Relaxed structures from a DFT study of the gas-phase reaction CH3CH2OH + Si(OH)(OSiH3)3 → H2O + Si(OSiH3)3(OCH2CH3); second reactant: a molecular model of a lone silanol, surface modeled: silica

They can include metastable forms and fragments. Learned potentials proposed many of the starting structures.

The reactants' complex (2 C, 16 H, 5 O and 4 Si atoms, singlet), relaxed in ωB97X-D3(BJ):
27
pbc="F F F"
C 0.558 -2.921 -0.959
H 0.146 -3.176 -1.947
H -0.271 -2.583 -0.318
H 0.994 -3.829 -0.516
C 1.607 -1.836 -1.098
H 2.437 -2.179 -1.741
H 1.172 -0.931 -1.558
O 2.113 -1.524 0.21
H 2.805 -0.858 0.12
O 0.131 -0.225 1.636
H 0.831 -0.795 1.258
Si -0.758 0.641 0.594
O -1.721 -0.286 -0.325
Si -2.199 -0.313 -1.894
H -1.033 -0.545 -2.786
H -2.845 0.97 -2.268
H -3.163 -1.428 -2.056
O 0.189 1.474 -0.451
Si 1.58 2.326 -0.297
H 2.743 1.395 -0.32
H 1.604 3.081 0.98
H 1.696 3.255 -1.446
O -1.649 1.668 1.473
Si -1.719 2.056 3.071
H -2.159 0.889 3.873
H -0.389 2.515 3.548
H -2.702 3.158 3.215
